Relaxed structures from a DFT study of an O vacancy in amorphous In-Ga-Zn oxide (In:Ga:Zn = 1:2:1)

They can include metastable forms and reference structures, such as a clean host or a free molecule. Learned potentials proposed many of the starting structures, and made any amorphous part.

A periodic cell (Ga36In18O98Zn18, charge +2), relaxed in r2SCAN:
170
Lattice="13.0226 0 0 0 13.0226 0 0 0 13.0226" pbc="T T T"
Ga 3.923 2.652 0.011
Zn 7.099 1.54 0.231
O 0.866 12.15 0.212
O 10.966 12.956 0.159
O 6.461 9.177 0.371
O 2.312 6.577 0.539
Ga 5.996 7.404 0.533
Zn 9.052 6.895 0.688
O 4.082 11.109 0.662
O 6.036 0.007 0.966
O 10.884 2.908 0.951
O 7.278 3.565 0.961
Ga 10.711 9.286 1.041
Zn 2.236 11.08 1.064
O 11.827 7.73 1.345
O 1.576 9.33 1.348
O 8.618 1.235 1.509
In 12.353 12.283 1.637
O 9.916 5.434 1.697
O 9.173 8.545 1.745
In 5.952 10.841 1.684
O 4.489 2.425 1.782
O 11.671 10.425 2.046
In 9.069 3.234 2.087
In 5.512 4.451 2.135
In 1.621 5.566 2.173
O 5.556 6.64 2.152
O 8.03 11.325 2.237
Zn 12.442 2.966 2.357
Ga 11.494 6.209 2.354
Zn 0.098 8.823 2.426
Zn 5.036 0.684 2.604
O 12.748 4.875 2.58
O 1.365 2.434 2.731
Ga 8.172 0.063 2.81
O 3.305 4.655 2.814
O 12.244 0.958 2.997
Ga 8.367 9.622 3.023
Ga 3.153 2.832 3.083
O 1.054 12.021 3.082
O 6.58 9.217 3.184
O 1.054 7.086 3.421
O 5.168 11.846 3.39
Ga 1.211 0.822 3.638
O 10.609 3.155 3.636
Ga 5.413 7.856 3.606
O 3.851 8.851 3.734
O 6.766 0.881 3.787
O 7.985 4.019 3.787
O 9.582 0.102 4.044
O 3.312 1.16 3.95
O 5.181 3.674 4.088
Ga 10.863 1.406 4.183
O 11.15 6.552 4.204
Zn 3.805 10.757 4.187
O 12.86 9.274 4.288
O 9.543 9.743 4.423
Ga 0.355 11.01 4.542
In 9.647 5.001 4.591
In 2.067 8.37 4.732
Zn 11.062 8.562 4.822
Zn 0.06 6.053 4.889
O 5.729 6.676 4.98
Ga 6.002 12.561 5.038
In 6.83 2.739 5.051
Ga 4.801 5.092 5.24
O 2.031 10.498 5.258
In 9.724 11.557 5.4
O 12.006 11.858 5.431
O 1.111 0.753 5.501
O 0.606 4.262 5.507
O 7.505 11.746 5.768
O 4.326 11.928 5.797
O 11.333 1.543 5.966
O 3.221 5.582 5.978
In 3.227 0.781 6.109
O 8.826 6.224 6.136
O 5.685 1.109 6.204
Zn 12.168 3.334 6.233
O 0.962 7.323 6.153
O 10.319 4.072 6.349
Ga 12.602 0.274 6.454
Ga 2.132 4.168 6.482
O 5.985 4.369 6.549
Zn 6.974 6.166 6.468
O 8.158 2.135 6.619
O 3.583 8.622 6.625
O 11.187 8.996 6.732
O 3.246 2.76 6.767
In 3.175 10.717 7.099
O 11.707 6.112 7.427
Zn 12.536 7.887 7.422
Ga 9.651 2.839 7.516
Ga 9.925 5.705 7.528
Zn 7.121 10.914 7.45
O 10.115 11.639 7.483
Ga 6.953 1.092 7.579
In 2.457 6.998 7.617
Zn 4.866 3.288 7.765
Ga 5.032 8.44 7.796
O 2.471 12.602 7.765
O 6.549 7.447 7.885
O 8.385 9.566 8.026
Ga 10.201 9.802 7.989
O 5.354 10.289 8.045
O 12.195 3.24 8.175
O 1.863 4.99 8.202
O 12.727 0.268 8.274
O 7.556 12.631 8.581
O 9.616 1.555 8.815
O 6.063 2.033 8.841
O 0.822 7.644 8.838
Ga 9.463 12.767 8.774
O 9.492 4.263 8.881
In 12.833 5.114 8.873
Ga 7.899 8.06 8.94
O 9.248 6.823 9.019
O 4.008 7.465 8.973
Ga 1.213 12.471 9.084
O 2.857 10.3 9.161
O 4.135 3.608 9.616
In 12.654 1.974 9.688
O 10.859 9.419 9.688
Ga 4.543 10.662 9.766
Ga 2.564 4.453 9.913
O 0.377 11.011 9.869
In 1.239 9.161 10.135
O 0.883 3.755 10.349
Ga 9.83 5.659 10.344
Zn 11.634 11.165 10.3
Ga 5.578 2.802 10.425
O 11.662 5.89 10.355
O 10.084 12.168 10.366
O 1.124 0.685 10.488
O 4.998 12.261 10.501
Zn 6.893 12.815 10.478
In 9.014 2.725 10.563
O 5.346 9.24 10.615
O 8.06 8.637 10.723
Ga 4.022 7.734 10.785
O 7.06 3.793 10.853
O 2.882 5.981 10.854
O 11.058 2.233 11.048
Ga 9.861 8.868 11.135
O 8.111 1.006 11.542
O 2.748 8.857 11.546
O 9.338 4.555 11.736
Ga 6.808 9.649 11.658
O 7.413 11.369 11.758
Ga 12.129 6.811 11.923
O 0.197 8.246 11.854
O 5.314 1.857 11.983
O 10.245 7.267 12.005
Ga 1.305 0.652 12.336
Zn 0.694 3.853 12.318
O 4.774 7.004 12.277
In 9.254 12.178 12.312
Ga 6.997 4.64 12.474
O 10.205 10.122 12.459
In 4.593 12.739 12.489
Ga 3.529 5.559 12.552
Ga 11.386 1.654 12.746
O 2.59 3.896 12.766
O 3.004 0.998 12.855
O 0.181 2.006 12.882
O 12.553 5.306 12.889
O 7.402 6.368 12.933
O 5.071 4.488 13.009
Zn 10.783 4.572 13.011
Ga 1.746 8.218 12.962

A periodic cell (Ga36In18O98Zn18, charge +2), relaxed in HSE06:
170
Lattice="13.0226 0 0 0 13.0226 0 0 0 13.0226" pbc="T T T"
O 5.068 4.496 0
Zn 7.113 1.539 0.241
O 0.865 12.159 0.217
O 10.953 12.96 0.164
O 6.44 9.185 0.37
O 2.318 6.566 0.538
Ga 5.99 7.409 0.538
Zn 9.056 6.896 0.69
O 4.09 11.129 0.666
O 10.874 2.904 0.945
O 6.031 0.013 0.966
O 7.271 3.582 0.987
Ga 10.712 9.285 1.029
Zn 2.237 11.058 1.024
O 1.576 9.315 1.325
O 11.816 7.737 1.364
O 8.605 1.259 1.547
In 12.351 12.275 1.627
O 9.928 5.437 1.688
O 9.162 8.568 1.723
In 5.942 10.848 1.696
O 4.454 2.419 1.775
O 11.669 10.429 2.022
In 9.071 3.244 2.098
In 5.468 4.455 2.128
In 1.636 5.599 2.189
O 5.528 6.645 2.151
O 8.001 11.334 2.264
Zn 12.418 2.981 2.371
Ga 11.497 6.211 2.359
Zn 0.096 8.84 2.416
O 12.769 4.894 2.541
Zn 5.034 0.69 2.612
O 1.321 2.396 2.719
Ga 8.157 0.071 2.824
O 3.274 4.619 2.82
O 12.224 0.921 2.99
Ga 3.094 2.803 3.045
Ga 8.357 9.626 3.017
O 1.035 12.008 3.094
O 6.574 9.209 3.172
O 1.071 7.093 3.44
O 5.159 11.848 3.4
Ga 1.171 0.8 3.642
O 10.644 3.146 3.627
Ga 5.407 7.858 3.609
O 6.75 0.885 3.799
O 8.048 3.989 3.824
O 3.847 8.848 3.763
O 3.29 1.175 3.957
O 9.562 0.107 4.061
O 5.234 3.724 4.074
Ga 10.86 1.393 4.174
O 11.152 6.532 4.205
Zn 3.803 10.755 4.207
O 12.857 9.275 4.279
O 9.533 9.751 4.415
In 9.674 4.987 4.617
Ga 0.348 11.005 4.553
In 2.061 8.382 4.747
Zn 11.058 8.574 4.827
Zn 0.073 6.053 4.9
In 6.831 2.745 5.049
O 5.735 6.69 4.985
Ga 5.989 12.569 5.047
Ga 4.819 5.103 5.25
O 2.019 10.492 5.278
In 9.7 11.558 5.391
O 11.997 11.837 5.446
O 1.096 0.734 5.5
O 0.61 4.261 5.527
O 7.487 11.74 5.763
O 4.307 11.947 5.804
O 11.345 1.527 5.946
O 3.24 5.577 5.993
In 3.197 0.787 6.105
O 8.834 6.2 6.147
O 5.688 1.115 6.207
Zn 12.174 3.306 6.241
O 0.978 7.324 6.157
O 10.334 4.06 6.363
Ga 12.591 0.256 6.455
Ga 2.14 4.178 6.491
Zn 6.979 6.179 6.473
O 8.138 2.15 6.624
O 5.986 4.37 6.554
O 3.583 8.64 6.648
O 11.18 8.978 6.739
O 3.231 2.753 6.778
In 3.175 10.728 7.107
O 11.718 6.102 7.438
Zn 12.542 7.88 7.431
Ga 9.608 2.862 7.524
Ga 9.937 5.711 7.537
Zn 7.129 10.916 7.454
O 10.084 11.634 7.466
Ga 6.943 1.103 7.585
In 2.461 7.012 7.624
Zn 4.86 3.285 7.766
Ga 5.032 8.452 7.81
O 2.454 12.602 7.756
O 6.544 7.454 7.896
O 8.38 9.554 8.025
Ga 10.189 9.8 7.975
O 5.36 10.295 8.054
O 12.225 3.215 8.18
O 1.862 5.012 8.206
O 12.719 0.257 8.273
O 7.562 12.645 8.577
O 9.59 1.57 8.812
O 0.854 7.706 8.822
Ga 9.467 12.781 8.758
O 6.061 2.038 8.85
O 9.49 4.27 8.877
In 12.833 5.076 8.861
Ga 7.899 8.055 8.945
O 9.245 6.819 9.024
O 4.008 7.476 8.979
Ga 1.207 12.47 9.078
O 2.875 10.33 9.169
O 4.144 3.624 9.62
In 12.656 1.96 9.692
O 10.838 9.42 9.674
Ga 4.56 10.669 9.772
Ga 2.569 4.46 9.91
O 0.391 11.011 9.877
In 1.271 9.182 10.136
O 0.895 3.749 10.332
Ga 9.843 5.655 10.337
O 11.671 5.896 10.317
Zn 11.639 11.131 10.293
O 10.114 12.183 10.338
Ga 5.585 2.818 10.428
O 1.118 0.679 10.48
O 5.021 12.252 10.53
Zn 6.911 12.813 10.482
In 9.025 2.723 10.577
O 5.354 9.247 10.62
O 8.06 8.631 10.727
Ga 4.035 7.737 10.789
O 7.069 3.79 10.883
O 2.893 5.983 10.851
O 11.059 2.204 11.04
Ga 9.861 8.856 11.126
O 2.756 8.851 11.548
O 8.129 1.006 11.55
O 9.367 4.546 11.716
Ga 6.816 9.651 11.664
O 7.457 11.357 11.741
O 0.213 8.228 11.834
Ga 12.14 6.801 11.883
O 5.312 1.87 11.98
O 10.262 7.261 11.991
Ga 1.302 0.649 12.325
Zn 0.703 3.849 12.301
O 4.78 6.999 12.275
In 9.287 12.172 12.265
O 10.227 10.113 12.437
Ga 6.981 4.642 12.498
Ga 3.532 5.557 12.542
In 4.598 12.747 12.496
Ga 11.386 1.653 12.746
O 2.605 3.889 12.733
O 3.006 0.991 12.822
O 12.554 5.304 12.848
O 0.178 2.001 12.856
Ga 1.745 8.197 12.948
Ga 3.918 2.641 13.02
Zn 10.791 4.575 13.018
O 7.397 6.367 12.951

A periodic cell (Ga36In18O98Zn18, charge +2), relaxed in r2SCAN:
170
Lattice="13.0226 0 0 0 13.0226 0 0 0 13.0226" pbc="T T T"
O 12.6 5.295 0.006
Zn 10.803 4.567 0.058
O 10.955 12.979 0.147
Zn 7.117 1.593 0.206
O 0.882 12.174 0.186
O 6.437 9.246 0.359
O 2.343 6.65 0.504
Ga 6.016 7.458 0.524
O 4.069 11.194 0.699
Zn 9.033 6.888 0.78
O 6.05 0.05 0.971
O 10.943 2.88 0.975
O 7.306 3.592 0.974
Ga 10.712 9.284 1.006
Zn 2.233 11.161 1.151
O 11.795 7.697 1.335
O 1.586 9.391 1.384
O 8.628 1.247 1.51
In 12.347 12.288 1.585
O 4.482 2.474 1.717
O 9.911 5.412 1.745
O 9.165 8.595 1.727
In 5.929 10.881 1.71
O 11.693 10.422 1.98
In 9.093 3.226 2.128
In 5.49 4.496 2.054
In 1.554 5.592 2.057
O 5.551 6.68 2.134
O 8 11.353 2.246
Zn 12.382 3.013 2.433
Ga 11.446 6.226 2.428
Zn 0.089 8.812 2.409
Zn 5.026 0.736 2.574
O 1.281 2.417 2.57
O 12.725 4.92 2.713
Ga 8.156 0.084 2.814
O 3.227 4.683 2.762
Ga 3.051 2.868 2.901
O 12.229 0.906 2.995
Ga 8.357 9.663 3.022
O 1.056 12.032 3.041
O 6.572 9.241 3.164
O 1.047 7.116 3.35
O 5.101 11.877 3.434
Ga 1.142 0.849 3.574
Ga 5.411 7.881 3.595
O 10.655 3.08 3.704
O 3.848 8.859 3.726
O 6.727 0.889 3.759
O 3.265 1.225 3.806
O 8.062 3.997 3.838
O 5.204 3.774 4.012
O 9.563 0.07 4.068
Zn 3.725 10.777 4.143
Ga 10.905 1.303 4.222
O 11.095 6.551 4.264
O 12.772 9.267 4.257
O 9.52 9.769 4.427
Ga 0.295 10.991 4.479
In 9.682 4.943 4.732
In 2.058 8.341 4.699
Zn 0.087 6.003 4.797
Zn 11.013 8.573 4.866
In 6.774 2.756 4.996
O 5.716 6.731 4.998
Ga 5.941 12.585 5.046
O 1.989 10.467 5.127
Ga 4.787 5.135 5.206
O 1.066 1.004 5.436
O 12.071 11.911 5.449
O 0.623 4.244 5.47
In 9.617 11.556 5.466
O 7.4 11.686 5.731
O 4.136 12.048 5.846
In 3.21 0.928 5.918
O 3.207 5.593 5.974
O 5.592 1.156 6.15
O 11.29 1.44 6.057
O 0.899 7.298 6.105
Zn 12.23 3.311 6.284
O 8.807 6.069 6.3
O 8.119 1.888 6.385
O 10.32 3.917 6.476
Ga 2.101 4.184 6.518
O 5.966 4.376 6.498
Zn 6.943 6.183 6.494
Ga 12.876 0.114 6.604
O 3.461 8.687 6.602
O 3.22 2.775 6.814
O 11.121 8.974 6.769
Ga 9.791 2.254 7.007
In 2.963 10.774 7.031
Zn 12.428 7.782 7.379
O 1.516 12.368 7.427
Ga 6.912 1.033 7.54
O 11.646 6.008 7.515
Zn 7.107 10.944 7.516
O 10.048 11.586 7.51
In 2.396 7.019 7.582
Zn 4.882 3.316 7.744
Ga 9.879 5.505 7.707
Ga 4.952 8.519 7.754
O 6.412 7.437 7.918
O 8.31 9.495 7.992
Ga 10.131 9.774 8.046
O 5.211 10.351 7.993
O 12.667 3.175 8.132
O 1.885 5.041 8.223
O 12.29 0.221 8.433
O 7.283 12.586 8.514
O 9.601 1.484 8.644
O 6.199 2.195 8.753
O 0.747 7.619 8.8
Ga 10.453 12.881 8.775
Ga 7.827 8.01 8.939
In 12.827 5.101 8.963
O 3.828 7.724 8.975
O 9.169 6.791 9.135
O 9.749 4.311 9.164
O 2.704 10.779 9.179
Ga 1.163 12.147 9.232
O 4.16 3.602 9.611
O 10.756 9.317 9.725
Ga 4.497 10.818 9.705
In 12.796 1.985 9.759
Ga 2.615 4.495 9.904
O 0.188 10.852 10.065
In 1.121 9.05 10.162
O 1.231 0.565 10.392
In 9.05 2.734 10.393
Ga 5.659 2.845 10.382
O 0.956 3.793 10.412
O 10.274 12.183 10.423
Zn 6.965 12.832 10.366
Ga 9.865 5.679 10.492
O 11.722 5.909 10.505
O 5.002 12.364 10.497
O 5.254 9.395 10.606
O 7.93 8.628 10.738
O 7.125 3.846 10.803
O 2.955 6.029 10.825
Ga 4.017 7.838 10.788
Zn 11.532 10.826 10.862
O 11.058 2.189 10.972
Ga 9.729 8.749 11.125
O 8.13 1.076 11.493
O 2.692 8.936 11.504
Ga 6.741 9.738 11.641
O 7.429 11.427 11.727
O 5.375 1.908 11.949
O 9.3 4.545 11.889
O 0.172 8.268 11.951
Ga 12.126 6.82 12.09
O 10.202 7.225 12.074
In 9.228 12.327 12.228
Ga 1.362 0.631 12.265
O 4.778 7.112 12.27
Zn 0.737 3.874 12.356
Ga 7.223 4.649 12.447
O 10.292 10.079 12.366
Ga 3.582 5.621 12.531
In 4.628 12.79 12.478
Ga 11.394 1.67 12.693
O 0.194 1.988 12.66
O 3.036 1.07 12.777
O 2.613 3.972 12.818
O 5.111 4.535 12.947
Ga 3.978 2.728 12.952
O 7.414 6.405 12.96
Ga 1.781 8.307 12.988

A periodic cell (Ga36In18O98Zn18, charge +2), relaxed in HSE06:
170
Lattice="13.0226 0 0 0 13.0226 0 0 0 13.0226" pbc="T T T"
Zn 10.786 4.567 0.061
O 10.945 12.984 0.144
Zn 7.128 1.595 0.208
O 0.88 12.191 0.2
O 6.418 9.249 0.355
O 2.34 6.619 0.511
Ga 6.009 7.457 0.522
O 4.077 11.21 0.712
Zn 9.04 6.893 0.776
O 6.048 0.054 0.97
O 10.929 2.877 0.968
O 7.311 3.604 0.978
Ga 10.719 9.281 0.998
Zn 2.23 11.133 1.109
O 11.79 7.707 1.364
O 1.589 9.367 1.366
O 8.617 1.264 1.537
In 12.341 12.287 1.581
O 4.464 2.468 1.704
O 9.918 5.417 1.742
O 9.161 8.614 1.709
In 5.923 10.882 1.72
In 5.47 4.496 2.042
O 11.693 10.43 1.96
In 9.094 3.23 2.135
In 1.584 5.626 2.11
O 5.534 6.681 2.129
O 7.974 11.359 2.269
Zn 12.372 3.021 2.433
Ga 11.454 6.221 2.425
Zn 0.088 8.827 2.409
Zn 5.029 0.737 2.577
O 1.256 2.385 2.582
O 12.749 4.931 2.667
Ga 8.145 0.09 2.822
O 3.22 4.648 2.758
Ga 3.02 2.839 2.866
O 12.212 0.878 2.998
Ga 8.35 9.664 3.013
O 6.569 9.233 3.149
O 1.041 12.026 3.056
O 1.062 7.126 3.387
O 5.102 11.872 3.45
Ga 1.109 0.828 3.591
Ga 5.412 7.878 3.592
O 10.674 3.072 3.695
O 6.719 0.894 3.766
O 3.269 1.232 3.803
O 3.849 8.848 3.759
O 8.103 3.977 3.857
O 5.25 3.81 3.998
O 9.545 0.073 4.081
Ga 10.896 1.295 4.219
Zn 3.733 10.769 4.167
O 11.101 6.528 4.262
O 12.768 9.274 4.254
O 9.503 9.778 4.424
Ga 0.296 10.99 4.49
In 9.697 4.939 4.741
In 2.063 8.349 4.728
Zn 0.081 6.022 4.827
Zn 11.009 8.594 4.87
In 6.781 2.765 4.992
O 5.724 6.737 4.995
Ga 5.936 12.594 5.05
O 1.988 10.46 5.141
Ga 4.803 5.142 5.208
O 1.076 0.979 5.452
O 0.623 4.256 5.484
In 9.572 11.558 5.461
O 12.078 11.906 5.46
O 7.384 11.688 5.736
In 3.224 0.955 5.894
O 4.117 12.07 5.865
O 11.275 1.441 6.048
O 3.227 5.597 5.986
O 5.593 1.163 6.143
O 0.918 7.305 6.122
Zn 12.242 3.279 6.275
O 8.812 6.052 6.298
O 8.107 1.911 6.393
O 10.334 3.917 6.473
Ga 2.108 4.206 6.519
O 5.967 4.377 6.495
Zn 6.948 6.192 6.495
Ga 12.881 0.086 6.62
O 3.456 8.709 6.638
O 3.21 2.782 6.81
O 11.115 8.957 6.775
Ga 9.787 2.262 7.001
In 2.956 10.787 7.041
Zn 12.433 7.782 7.4
Ga 6.902 1.054 7.542
O 11.653 6.004 7.521
Zn 7.108 10.956 7.53
O 10.034 11.585 7.489
O 1.482 12.325 7.452
In 2.4 7.032 7.603
Zn 4.872 3.33 7.745
Ga 9.885 5.506 7.702
Ga 4.956 8.528 7.769
O 6.422 7.456 7.914
O 8.312 9.502 8
Ga 10.128 9.777 8.034
O 5.22 10.353 8.01
O 12.661 3.147 8.13
O 1.872 5.058 8.224
O 12.266 0.23 8.425
O 7.276 12.609 8.511
O 9.592 1.491 8.636
O 6.172 2.197 8.754
O 0.777 7.686 8.79
Ga 10.438 12.886 8.75
In 12.813 5.054 8.942
Ga 7.833 8.015 8.94
O 3.855 7.699 8.981
O 9.164 6.787 9.13
O 9.733 4.308 9.152
O 2.73 10.804 9.189
Ga 1.196 12.13 9.26
O 4.158 3.627 9.614
O 10.751 9.323 9.711
Ga 4.515 10.821 9.715
In 12.785 1.962 9.751
Ga 2.604 4.5 9.906
O 0.219 10.858 10.116
In 1.122 9.055 10.191
O 1.218 0.564 10.394
In 9.058 2.737 10.392
Ga 5.653 2.862 10.379
O 0.947 3.783 10.39
O 10.281 12.184 10.397
Zn 6.97 12.832 10.369
Ga 9.863 5.674 10.475
O 11.716 5.91 10.453
O 5.019 12.351 10.529
O 5.26 9.396 10.616
O 7.94 8.629 10.738
O 7.128 3.84 10.813
O 2.949 6.03 10.827
Ga 4.024 7.836 10.791
Zn 11.531 10.824 10.84
O 11.06 2.181 10.967
Ga 9.739 8.746 11.118
O 8.148 1.08 11.493
O 2.693 8.919 11.511
Ga 6.753 9.738 11.645
O 7.466 11.416 11.716
O 5.375 1.914 11.938
O 9.297 4.552 11.87
O 0.183 8.232 11.946
Ga 12.127 6.796 12.037
O 10.217 7.22 12.056
In 9.248 12.334 12.188
Ga 1.358 0.637 12.266
Zn 0.738 3.874 12.339
O 4.773 7.105 12.271
O 10.311 10.064 12.354
Ga 7.227 4.653 12.451
Ga 3.582 5.609 12.523
In 4.63 12.793 12.49
Ga 11.392 1.673 12.691
O 0.189 1.987 12.657
O 3.039 1.06 12.754
O 2.628 3.953 12.758
Ga 3.981 2.718 12.936
O 5.112 4.539 12.956
O 12.574 5.284 12.979
O 7.412 6.407 12.969
Ga 1.781 8.27 12.985

A periodic cell (Ga36In18O98Zn18, charge +2), relaxed in r2SCAN:
170
Lattice="13.0226 0 0 0 13.0226 0 0 0 13.0226" pbc="T T T"
O 11.075 12.904 0.014
Ga 3.835 2.714 0.076
O 4.967 4.623 0.074
O 0.746 12.129 0.114
O 2.121 6.599 0.374
O 6.388 9.199 0.434
Zn 7.076 1.583 0.482
Ga 5.878 7.425 0.541
Zn 9.013 6.944 0.601
O 4.021 11.176 0.774
O 10.842 2.85 0.862
O 7.241 3.629 0.975
Zn 2.151 11.018 0.959
Ga 10.926 9.25 1.146
O 5.956 0.05 1.189
O 1.369 9.325 1.305
O 9.92 5.438 1.546
O 11.951 7.753 1.642
O 9.252 8.617 1.665
In 12.297 12.282 1.664
O 8.535 1.362 1.847
O 4.442 2.414 1.824
In 5.935 10.881 1.779
In 1.636 5.475 2.032
In 9.091 3.38 2.11
In 5.469 4.416 2.175
O 5.592 6.614 2.177
Zn 12.347 2.958 2.31
Ga 11.45 6.131 2.344
O 11.53 10.534 2.262
O 8.016 11.418 2.335
O 12.748 4.846 2.392
O 1.257 2.349 2.567
Zn 4.946 0.668 2.824
Zn 0.411 8.494 2.755
O 3.27 4.589 2.897
O 12.136 0.924 3.015
Ga 3.006 2.78 2.998
Ga 8.46 9.688 2.955
Ga 8.088 0.109 3.054
O 0.984 12.018 3.066
O 6.691 9.25 3.171
O 1.253 6.897 3.546
Ga 1.052 0.818 3.588
Ga 5.679 7.815 3.615
O 5.081 11.694 3.619
O 10.749 3.179 3.687
O 8.131 4.154 3.801
O 4.008 8.627 3.751
O 3.196 1.123 3.896
O 6.63 0.803 4.088
O 5.454 3.67 4.125
Zn 3.692 10.51 4.095
O 11.174 6.43 4.209
O 9.512 0.148 4.279
Ga 10.836 1.421 4.302
O 12.716 9.148 4.531
O 9.518 9.71 4.464
Ga 0.344 10.897 4.458
Zn 10.852 8.369 4.68
In 9.802 4.801 4.915
In 2.732 7.513 4.92
Zn 12.982 5.95 5.101
O 5.997 6.737 5.056
O 2.074 10.505 5.113
In 7.195 2.85 5.2
Ga 5.146 5.101 5.221
Ga 5.947 12.405 5.228
O 0.793 4.18 5.432
O 0.936 1.076 5.462
In 9.722 11.504 5.489
O 12.103 11.739 5.508
O 3.465 5.632 5.671
O 7.503 11.666 5.881
In 2.965 0.788 6.039
O 11.443 1.43 6.042
Zn 12.765 2.819 6.121
O 9.203 3.181 6.13
O 8.982 6.351 6.089
O 1.119 7.118 6.24
O 4.335 12.278 6.222
Ga 2.386 4.289 6.309
Zn 13.017 8.701 6.514
O 3.384 2.757 6.559
O 6.203 4.433 6.618
Zn 7.173 6.218 6.649
Ga 12.757 0.022 6.658
O 3.616 8.547 6.694
O 6.407 1.61 6.758
O 11.648 5.601 6.93
O 11.041 8.457 6.865
In 2.757 10.589 7.102
Ga 10.287 6.753 7.305
O 1.479 12.489 7.433
Zn 5.125 3.005 7.507
O 10.25 11.391 7.514
Ga 10.167 2.79 7.632
Zn 7.279 10.802 7.609
Ga 5.024 8.438 7.91
O 1.125 9.381 7.919
Ga 7.486 0.89 8.037
O 12.042 3.109 8.035
O 2.042 4.975 8.02
O 8.515 9.338 7.984
In 2.209 7.26 8.067
O 6.5 7.367 8.107
Ga 10.314 9.663 8.137
O 5.448 10.23 8.106
O 9.365 1.169 8.218
O 12.151 0.245 8.462
In 12.865 5.113 8.63
O 7.486 12.273 8.823
Ga 10.38 12.74 8.812
O 9.264 6.744 8.933
O 9.351 3.815 8.976
Ga 7.91 8.015 9.074
O 2.993 11.146 9.132
O 3.876 7.791 9.197
O 4.237 3.11 9.283
O 0.594 6.997 9.313
Ga 1.381 12.13 9.303
O 6.919 1.76 9.598
Ga 2.721 4.17 9.6
Ga 4.74 11.031 9.65
In 12.688 1.927 9.733
O 11.075 9.159 9.724
Ga 9.708 5.284 10.033
In 0.456 8.992 9.969
O 0.946 3.628 10.073
O 11.492 5.623 10.115
O 0.276 11.025 10.271
O 1.267 0.621 10.355
Ga 5.596 2.748 10.465
O 10.259 12.021 10.468
In 8.701 2.637 10.612
O 5.075 12.513 10.635
Zn 7.001 12.898 10.617
O 3.117 5.522 10.677
O 10.845 1.998 10.815
O 8.141 8.773 10.783
O 5.253 9.615 10.793
O 6.839 4.026 10.861
Ga 3.938 8.271 10.962
Ga 10.012 8.87 11.204
O 2.291 8.921 11.364
Zn 11.871 11.399 11.427
Ga 12.005 6.617 11.602
O 9.242 4.505 11.66
Ga 6.83 9.717 11.753
O 8.202 1.022 11.92
O 12.857 8.199 11.882
O 7.396 11.42 12
O 5.262 1.963 12.11
Zn 0.759 3.884 12.081
O 10.257 7.261 12.057
Ga 1.292 0.624 12.231
O 4.549 7.212 12.316
In 9.247 12.196 12.329
O 0.09 2.006 12.424
Ga 3.448 5.604 12.441
Ga 6.868 4.724 12.514
O 10.532 10.152 12.492
Ga 11.291 1.668 12.564
O 12.497 5.202 12.639
In 4.587 12.823 12.613
O 2.923 1.036 12.886
Zn 10.714 4.546 12.891
O 7.309 6.464 12.895
Ga 1.441 8.231 12.862
O 2.462 3.957 13.012
